Relaxed point defects in SrCaBi6 (Fm-3m)

Each is one defect in a periodic cell, named by the atoms that it adds and removes. Nearby atoms may have rearranged, and its site needn't be the most stable one. Unless it was free, the lattice is the bulk crystal's, which may come from another functional.

One interstitial H atom (Bi24Ca4HSr4), relaxed in r2SCAN+rVV10 with the lattice free:
33
Lattice="-0.0016 -0.0017 -9.879 10.0354 -0.0343 0.0017 0.0348 -10.0354 -0.0016" pbc="T T T"
Ca 5.051 -10.052 -9.786
Bi 7.517 -7.553 -9.804
Sr 5.02 -5.034 -9.842
Ca 10.037 -5.037 -9.784
Bi 2.501 -2.537 -9.805
Bi 7.533 -2.521 -9.806
Bi 2.5 -9.98 -7.376
Bi 7.631 -10.039 -7.363
Bi 0.074 -7.554 -7.376
Bi 5.046 -7.527 -7.372
Bi 2.526 -5.008 -7.372
Bi 7.529 -5.042 -7.378
Bi 5.012 -2.525 -7.378
Bi 0.015 -2.423 -7.363
Bi 2.551 -7.503 -4.879
Bi 7.516 -7.546 -4.931
Ca 5.03 -5.024 -4.916
Sr 10.036 -5.047 -4.946
Bi 2.507 -2.538 -4.931
Bi 7.543 -2.511 -4.939
Sr 5.006 -0.018 -4.946
Ca 0.074 -9.98 -4.722
H 0.805 -9.249 -2.522
Bi 5.026 -7.538 -2.442
Bi 9.834 -7.406 -2.418
Bi 2.516 -5.028 -2.442
Bi 7.517 -4.999 -2.437
Bi 9.995 -2.623 -2.42
Bi 5.054 -2.536 -2.437
Bi 2.647 -0.22 -2.418
Bi 7.43 -0.059 -2.42
Sr 0.054 -10 -0.095
Bi 2.535 -7.519 -0.002
